Relaxed structures: amorphous Zr62Nb32Si6 oxide

A learned potential made each cell by melting and quenching, and DFT then relaxed it at 0 K.

A cell of the glass, with its volume free (Nb10O69Si2Zr20), relaxed in r2SCAN+rVV10:
101
Lattice="11.0056 0 0 0 11.0056 0 0 0 11.0056" pbc="T T T"
O 9.982 6.08 0.005
Nb 4.047 5.513 0.107
Zr 8.132 1.151 0.307
Nb 9.916 3.929 0.426
O 0.98 1.096 0.527
Zr 2.274 2.788 0.523
O 5.89 5.481 0.507
Si 5.327 1.447 0.694
O 6.494 2.631 0.842
O 10.528 8.463 0.907
O 2.199 9.369 0.856
O 3.596 7.315 1.133
O 7.958 7.653 1.092
Nb 6.976 9.303 1.175
O 6.297 0.257 1.259
O 2.658 4.883 1.289
O 8.29 5.023 1.279
Zr 0.128 10.441 1.327
O 8.737 10.508 1.295
O 3.943 1.751 1.49
O 9.147 2.496 1.669
Zr 9.867 6.745 1.89
O 10.684 4.729 2.143
Zr 6.748 4.32 2.373
O 0.849 6.981 2.497
Nb 2.427 8.204 2.467
O 1.899 2.898 2.603
O 6.244 9.027 2.792
O 10.683 0.664 3.006
O 4.878 3.71 2.954
Zr 1.498 5.042 3.098
O 1.09 9.646 3.085
O 6.327 6.053 3.367
O 3.748 9.117 3.403
Nb 3.558 2.637 3.607
Zr 9.204 1.922 3.677
O 2.901 6.569 3.716
O 8.128 3.778 3.806
O 8.918 6.503 3.788
O 4.463 1.205 4.341
O 7.49 1.078 4.359
Si 7.404 6.655 4.392
Nb 5.249 8.882 4.619
Nb 0.839 10.958 4.614
O 2.823 4.089 4.7
O 1.692 1.603 4.946
O 0.422 5.156 4.867
O 10.264 2.802 5.095
O 7.036 8.086 5.058
Zr 9.366 4.737 5.309
O 2.05 9.943 5.519
O 10.178 10.799 5.487
Nb 6.074 1.261 5.59
O 5.467 10.317 5.624
O 5.817 3.041 5.75
Zr 3.225 6.133 5.698
O 7.507 5.768 5.776
O 4.204 7.997 5.863
Zr 1.244 3.288 6.244
O 9.717 6.729 6.38
O 4.855 5.523 6.452
O 1.75 7.551 6.555
O 8.242 3.594 6.874
O 1.976 5.106 6.995
O 7.23 0.704 7.064
O 10.546 4.478 7.094
Nb 0.431 6.307 7.142
Zr 8.995 10.559 7.136
O 3.059 2.87 7.222
Zr 6.354 4.508 7.163
Zr 2.538 9.327 7.428
O 4.811 0.95 7.536
Zr 8.135 7.493 7.541
O 7.228 9.242 7.604
O 9.886 8.901 7.844
O 0.561 2.574 8.043
O 1.501 10.875 7.955
O 9.765 0.987 8.111
Zr 9.555 3.056 8.277
O 7.044 6.038 8.497
Nb 4.06 2.354 8.631
O 5.642 3.412 8.637
O 4.226 9.473 8.617
Zr 5.997 10.647 8.616
O 0.275 6.553 8.893
O 1.809 8.578 9.264
Zr 0.638 0.937 9.36
O 8.612 7.683 9.542
O 7.607 0.072 9.734
O 2.545 1.73 9.72
O 3.826 6.656 9.689
O 8.774 4.346 9.773
Zr 10.61 8.28 9.846
O 5.063 1.049 10.131
O 10.74 10.286 10.213
O 9.658 2.157 10.274
O 3.754 3.794 10.316
Zr 3.503 8.574 10.406
Zr 7.801 6.079 10.494
O 0.622 3.778 10.79
O 5.678 9.033 10.84

A cell of the glass, with its volume free (Nb10O67Si2Zr19), relaxed in r2SCAN+rVV10:
98
Lattice="10.609 0 0 0 10.609 0 0 0 10.609" pbc="T T T"
Zr 5.767 2.258 0.06
O 4.96 4.146 0.051
Zr 0.43 6.038 0.301
O 6.914 6.148 0.519
Zr 8.338 10.446 0.682
O 0.994 3.747 0.903
O 2.332 6.905 1.026
O 7.292 2.936 1.284
O 9.43 4.907 1.348
O 10.556 7.733 1.317
Zr 1.79 8.897 1.516
O 4.378 9.077 1.58
Zr 2.427 2.243 1.711
Zr 6.238 7.867 1.885
O 8.106 8.899 1.87
O 6.44 0.561 2
O 4.503 2.169 1.976
O 2.611 0.226 2.106
Zr 7.517 4.93 2.082
O 4.908 6.392 2.076
O 8.947 1.028 2.242
Nb 0.02 4.057 2.643
O 2.914 4.057 2.67
O 0.827 5.717 2.73
O 0.24 9.691 2.663
Zr 3.024 6.116 2.813
Zr 4.494 0.149 2.994
O 0.723 2.239 2.959
O 7.834 6.662 3.014
Nb 7.314 1.946 3.07
Zr 9.505 8.02 3.056
O 6.42 3.727 3.434
O 2.425 8.141 3.388
O 8.876 3.625 3.466
O 6.08 8.685 3.719
Zr 10.305 0.573 3.853
Zr 4.429 3.384 3.952
O 3.198 1.699 4.108
O 5.748 1.439 4.327
O 4.341 5.442 4.321
O 9.18 9.58 4.582
O 8.404 1.509 4.681
O 10.179 7.106 4.739
O 4.093 9.721 4.834
O 0.152 4.45 4.892
O 2.088 6.344 5.098
O 1.493 10.306 5.067
Nb 2.52 8.739 5.21
Si 0.521 5.975 5.327
O 0.141 1.802 5.558
O 2.94 3.796 5.633
Zr 5.826 8.245 5.609
Zr 9.276 3.173 5.704
Zr 2.155 1.894 5.892
O 5.369 3.543 5.984
O 5.917 6.028 6.114
O 4.003 7.55 6.051
Nb 3.946 5.434 6.245
O 6.508 10.181 6.37
Zr 5.717 1.434 6.478
O 8.424 5.024 6.545
O 7.638 7.927 6.524
Zr 8.551 9.73 6.475
O 3.789 0.991 6.678
O 7.508 2.646 6.854
O 0.282 6.128 6.998
O 1.703 8.349 7.022
Nb 6.649 4.505 7.188
O 8.906 0.672 7.73
O 2.802 5.959 7.676
O 10.06 3.181 7.757
Zr 8.879 6.702 7.839
Si 1.54 6.902 7.8
O 9.702 8.647 7.785
O 2.264 2.71 7.898
O 1.621 0.373 8.007
O 4.899 4.848 8.089
O 4.214 9.816 8.419
O 5.087 1.984 8.501
O 6.989 6.105 8.491
Nb 3.385 0.995 8.744
Nb 8.558 2.224 8.765
Zr 0.681 9.479 8.91
O 7.203 3.622 9.075
Nb 0.94 3.102 9.247
O 1.162 4.867 9.286
O 1.129 7.432 9.261
O 9.478 6.292 9.607
Nb 5.571 5.702 9.808
O 4.54 7.26 9.828
O 7.392 1.095 9.925
O 9.93 2.261 10.054
O 2.328 1.966 10.236
Nb 4.584 9.202 10.172
O 2.363 9.539 10.255
O 10.023 10.035 10.333
O 4.483 0.607 10.461
O 6.421 9.118 10.555

A cell of the glass, with its volume free (Nb10O69Si2Zr20), relaxed in r2SCAN+rVV10:
101
Lattice="10.8645 0 0 0 10.8645 0 0 0 10.8645" pbc="T T T"
O 10.57 3.878 0.003
Nb 3.469 5.533 0.033
O 4.132 0.053 0.241
Zr 10.186 5.89 0.199
Nb 1.3 2.931 0.731
Zr 8.264 9.011 0.734
O 5.146 6.73 0.756
O 1.159 6.349 0.886
O 9.888 10.136 0.904
O 10.845 1.614 0.994
Zr 1.553 8.347 0.957
O 1.511 10.525 1.117
O 6.292 9.166 1.203
O 9.544 7.464 1.296
O 2.886 2.056 1.598
O 7.954 2.618 1.625
O 3.966 4.716 1.678
O 3.382 9.007 1.652
O 7.236 6.081 1.767
Nb 3.287 0.126 2.231
O 1.255 3.858 2.425
O 5.131 0.361 2.522
O 9.862 5.292 2.454
Zr 10.862 0.04 2.67
O 7.896 0.197 2.666
Zr 5.462 5.947 2.826
Si 8.328 1.74 2.928
O 0.642 8.773 2.89
Nb 8.61 6.662 3.005
O 8.169 8.542 2.985
O 3.556 6.765 3.073
Zr 3.223 3.493 3.182
Zr 6.396 9.846 3.221
O 9.871 1.651 3.324
O 1.747 0.531 3.498
O 5.12 4.054 3.764
O 5.608 7.973 3.755
O 3.503 9.86 4.005
O 3.792 1.768 4.097
Zr 0.332 4.938 4.115
O 7.543 2.367 4.234
O 7.268 6.029 4.318
Nb 3.761 8 4.429
O 10.022 6.745 4.569
O 2.371 4.584 4.686
O 10.154 10.265 4.805
O 10.048 3.656 4.853
Zr 0.31 8.455 4.855
Zr 5.572 2.369 5.037
O 2.029 7.345 5.036
O 6.024 10.683 5.189
Zr 2.908 0.53 5.624
O 4.486 6.536 5.71
O 1.089 1.527 5.932
Zr 8.433 3.259 5.934
O 1.459 9.834 6.024
O 6.311 4.147 6.062
O 4.023 9.423 6.34
Nb 10.657 0.362 6.438
O 0.719 5.394 6.377
Zr 6.796 6.227 6.376
O 4.32 2.001 6.498
Nb 2.796 5.729 6.462
Si 5.596 9.783 6.506
O 6.415 8.355 6.613
O 8.733 5.073 6.704
O 9.369 1.725 6.944
O 6.859 2.029 6.882
O 0.019 8.037 6.975
Nb 10.184 6.333 7.322
O 3.708 4.504 7.425
O 8.392 7.304 7.416
O 8.643 10.045 7.43
O 2.754 0.322 7.716
O 2.507 7.109 7.685
O 6.102 10.425 7.933
Zr 5.525 3.502 8.032
Zr 1.939 9.083 8.002
O 6.465 5.453 8.214
O 0.296 10.635 8.167
Zr 7.82 0.92 8.33
Nb 7.553 8.783 8.402
O 10.602 6.091 9.056
O 4.601 2.107 9.188
O 3.546 9.545 9.213
O 7.204 2.723 9.311
O 5.895 7.952 9.346
Nb 3.442 0.748 9.44
O 9.418 1.352 9.642
O 7.765 10.137 9.848
O 4.895 4.836 9.909
O 0.911 9.001 9.941
O 1.769 1.483 10.03
O 8.24 7.646 9.992
Zr 6.615 6.14 10.204
Zr 0.142 0.127 10.26
O 2.274 4.154 10.427
O 8.284 4.974 10.506
O 3.055 7.373 10.511
Zr 8.686 2.973 10.713
Zr 4.641 8.793 10.812

A cell of the glass, with its volume free (Nb10O67Si2Zr19), relaxed in r2SCAN+rVV10:
98
Lattice="10.7417 0 0 0 10.7417 0 0 0 10.7417" pbc="T T T"
O 4.266 5.381 0.136
O 2.072 4.079 0.181
O 1.877 7.014 0.177
O 9.975 3.523 0.447
O 1.125 1.539 0.529
O 3.44 10.394 0.584
O 8.665 0.493 0.809
Zr 8.665 4.909 0.757
O 6.717 6.265 0.935
O 5.804 1.321 0.987
O 5.468 8.639 1.261
O 10.596 7.946 1.371
Nb 9.335 9.525 1.553
Zr 9.824 2.013 1.743
Zr 3.199 4.308 1.912
Si 6.505 7.56 1.894
O 8.026 3.174 2.042
Nb 5.397 10.434 1.969
O 3.317 2.353 2.146
Nb 6.22 2.821 2.145
Nb 1.704 7.589 2.054
O 8.029 8.1 2.065
O 0.019 0.049 2.214
Zr 2.167 0.699 2.22
O 5.207 4.33 2.305
O 2.143 9.259 2.457
O 9.114 5.583 2.559
O 3.125 6.434 2.65
O 6.863 10.371 2.979
O 0.544 2.388 3.063
O 5.873 6.999 3.228
O 4.138 0.062 3.281
O 9.754 9.069 3.46
O 2.088 4.442 3.621
O 8.923 1.291 3.679
O 0.843 6.887 3.68
Zr 9.393 7.084 3.76
O 6.161 2.182 3.855
O 1.858 0.65 4.297
Zr 10.476 0.049 4.409
Nb 2.579 6.127 4.707
Nb 7.377 0.922 4.934
Zr 1.277 2.889 4.855
O 3.756 7.669 5.03
O 7.738 7.734 4.957
O 4.325 5.257 5.204
Zr 5.792 6.941 5.164
Zr 3.87 0.631 5.442
O 3.21 2.567 5.4
O 5.791 0.052 5.461
O 8.59 10.322 5.487
O 9.809 6.671 5.777
O 0.09 9.352 5.839
O 10.413 3.745 5.925
O 1.962 4.652 6.049
O 6.85 5.344 5.986
O 0.206 1.319 6.103
O 1.697 7.022 6.243
O 7.829 2.079 6.32
Zr 8.87 8.545 6.528
O 2.943 10.063 6.661
Zr 3.977 3.934 6.813
Zr 0.23 5.521 6.868
O 5.436 8.118 6.857
O 4.676 1.895 7.163
Zr 3.367 8.014 7.158
Zr 9.613 2.405 7.321
Zr 0.792 10.105 7.562
Nb 7.27 5.299 7.745
O 3.687 6.062 7.839
O 7.783 7.17 7.75
O 8.909 4.429 7.908
O 7.695 9.748 7.885
O 5.786 3.983 8.046
O 10.221 8.466 8.123
O 9.913 0.474 8.294
O 2.837 3.768 8.494
O 0.385 2.88 8.665
O 0.828 6.006 8.731
O 1.978 0.672 8.766
Zr 6.291 8.456 8.762
O 1.956 8.895 8.753
Zr 5.59 2.017 8.94
O 5.316 10.651 8.966
O 4.254 8.475 9.144
O 7.638 1.55 9.193
O 6.153 6.282 9.244
Zr 2.687 5.585 9.509
Nb 3.485 10.324 9.498
Nb 8.464 10.624 9.469
Nb 1.818 2.448 9.755
O 3.804 1.814 9.874
Zr 0.015 7.592 9.924
O 9.286 6.36 10.276
O 7.435 9.222 10.316
O 10.033 9.563 10.438
O 6.66 4.014 10.632
Si 5.838 5.42 10.589

A cell of the glass, with its volume free (Nb10O69Si2Zr20), relaxed in r2SCAN+rVV10:
101
Lattice="11.0096 0 0 0 11.0096 0 0 0 11.0096" pbc="T T T"
Zr 3.584 0.905 0.017
Zr 6.5 9.334 0.033
Nb 2.496 4.45 0.132
Nb 1.59 8.478 0.326
O 0.465 10.191 0.256
O 4.721 10.33 0.479
O 6.884 6.34 0.736
Zr 4.621 6.687 0.74
O 9.094 4.908 0.823
O 2.994 2.756 0.873
O 5.6 1.652 1.289
O 3.244 8.158 1.305
O 0.623 1.485 1.367
O 0.852 4.041 1.525
O 8.028 2.016 1.63
O 2.878 5.572 1.591
O 7.457 10.456 1.604
O 5.73 8.385 1.863
O 2.774 11.001 1.872
O 0.984 8.809 2.194
Nb 0.67 10.9 2.183
Nb 10.261 4.739 2.343
Nb 4.303 9.709 2.428
O 5.204 5.82 2.578
Nb 6.712 1.272 2.748
Zr 1.908 2.609 2.743
O 9.937 10.478 2.672
Si 8.436 9.909 2.781
Zr 7.064 6.788 2.949
O 8.374 8.335 2.944
O 0.109 6.105 3.237
O 5.269 0.033 3.319
O 8.315 5.232 3.4
O 3.887 2.867 3.495
O 10.077 3.329 3.548
Zr 3.815 4.933 3.73
O 1.184 1.021 3.815
O 3.517 8.844 3.812
Zr 1.65 7.962 3.941
O 7.869 10.919 3.974
O 6.753 2.609 4.126
O 1.763 4.032 4.137
O 2.651 6.331 4.62
O 6.244 7.11 4.676
Zr 8.483 3.788 4.867
O 1.338 9.671 4.96
Zr 4.924 2.312 5.438
O 4.81 4.522 5.419
Zr 0.84 5.324 5.416
O 3.39 0.984 5.496
O 0.442 7.336 5.5
Nb 1.564 0.71 5.795
Zr 8.565 0.094 5.913
O 10.583 0.241 5.939
O 9.92 4.901 5.867
O 6.267 0.886 6.095
O 9.167 9.163 6.163
O 7.413 4.771 6.257
O 8.795 2.172 6.417
Zr 5.785 6.27 6.393
O 1.369 2.445 6.554
Zr 0.221 9.067 6.612
O 4.4 7.415 7.169
O 1.288 5.075 7.399
O 7.45 7.234 7.358
O 1.658 10.628 7.386
O 4.797 2.553 7.474
Zr 8.753 5.655 7.558
O 7.859 10.766 7.816
O 1.722 8.055 7.895
O 10.116 7.157 7.955
Zr 5.907 0.706 8.096
O 5.659 5.121 8.212
Zr 8.565 8.785 8.218
O 9.946 3.929 8.342
Nb 9.085 2.321 8.381
Zr 1.226 3.162 8.421
O 4.717 10.188 8.403
O 10.419 9.691 8.5
O 10.826 1.523 8.556
O 7.136 2.469 8.697
Zr 3.748 8.433 8.696
Zr 0.903 6.543 8.894
Nb 5.051 3.741 9.135
O 3.097 3.776 9.144
Zr 0.819 10.874 9.32
O 8.21 5.591 9.464
O 2.126 1.439 9.638
O 5.04 1.841 9.917
O 0.959 4.661 10.003
O 2.48 9.702 10.026
O 6.831 0.181 10.109
O 2.662 6.96 10.101
O 8.067 8.67 10.089
O 5.179 7.946 10.163
O 8.966 1.873 10.278
O 6.758 3.874 10.739
O 4.434 4.89 10.736
O 0.237 7.423 10.684
Nb 7.144 1.906 10.856
Si 7.755 5.222 10.945

A cell of the glass, with its volume free (Nb10O67Si2Zr19), relaxed in r2SCAN+rVV10:
98
Lattice="10.7831 0 0 0 10.7831 0 0 0 10.7831" pbc="T T T"
O 1.052 5.124 0.039
Zr 0.018 0.994 0.239
O 8.096 3.245 0.341
O 9.311 6.054 0.326
O 0.271 7.935 0.359
O 2.821 7.222 0.556
Zr 10.007 4.13 0.845
O 9.012 0.41 0.993
O 5.496 3.084 0.983
O 3.582 4.678 1.03
Zr 1.788 9.151 1.116
O 6.107 10.562 1.13
O 6.503 5.503 1.166
O 7.87 7.913 1.306
Nb 7.808 9.863 1.342
O 0.484 2.596 1.407
Nb 2.232 5.751 1.491
Nb 4.979 1.365 1.553
O 3.179 1.658 1.693
O 1.023 0.098 2.03
Zr 9.853 7.259 1.988
Zr 7.009 3.887 2.228
O 3.46 9.235 2.251
O 0.262 5.36 2.367
O 8.987 3.872 2.574
O 9.456 9.157 2.703
O 1.038 7.828 2.839
O 6.428 1.983 2.958
Zr 1.623 1.881 3.102
O 2.879 6.092 3.337
O 4.693 0.418 3.362
O 8.88 6.268 3.432
O 7.528 10.458 3.39
O 6.125 4.602 4.02
Nb 4.004 9.478 3.983
O 3.007 3.227 4.092
Si 8.83 9.74 4.091
O 0.047 2.887 4.216
Nb 9.858 4.829 4.172
O 5.071 8.032 4.212
Zr 4.205 5.094 4.579
Nb 1.546 7.173 4.634
Nb 6.252 0.925 4.663
O 9.969 10.741 4.73
O 2.082 0.85 4.865
O 8.429 3.662 4.934
O 0.708 5.523 4.954
O 2.411 9.032 4.967
O 8.212 8.616 5.073
Zr 9.516 1.963 5.544
O 5.235 2.174 5.486
O 5.364 10.165 5.498
O 0.197 8.085 5.696
O 7.765 0.965 5.796
O 5.505 6.165 5.778
Nb 7.218 5.127 5.858
O 9.152 5.782 5.865
O 2.89 6.508 5.863
Zr 3.259 2.246 5.956
Zr 0.844 10.177 6.13
Zr 5.962 8.179 6.228
O 3.91 4.198 6.349
O 0.23 1.349 6.798
Zr 9.109 7.813 6.772
O 7.327 6.804 7.014
O 6.949 3.986 7.156
O 9.311 3.029 7.336
O 1.944 3.189 7.252
O 7.34 9.193 7.429
O 9.955 9.672 7.433
Zr 2.567 5.267 7.496
O 2.209 10.35 7.523
O 4.547 8.205 7.719
O 4.15 1.422 7.848
O 0.627 4.998 8.079
Nb 0.264 2.881 8.217
Zr 8.374 10.497 8.521
O 1.978 7.199 8.638
O 6.888 1.27 8.692
O 9.304 7.213 8.778
Si 5.327 1.732 8.936
Zr 7.925 3.3 9.056
O 3.841 5.567 9.058
Zr 2.749 0.332 9.216
O 5.6 3.289 9.215
O 9.63 1.244 9.254
Nb 3.844 7.674 9.332
O 1.391 1.931 9.525
O 7.23 5.204 9.455
O 9.958 3.776 9.593
Zr 0.263 6.521 9.562
O 5.518 7.158 10.138
O 3.4 9.348 10.131
O 7.968 9.357 10.112
O 4.578 1.051 10.238
Zr 7.66 7.038 10.202
O 1.143 10.302 10.295
Zr 5.281 4.876 10.467
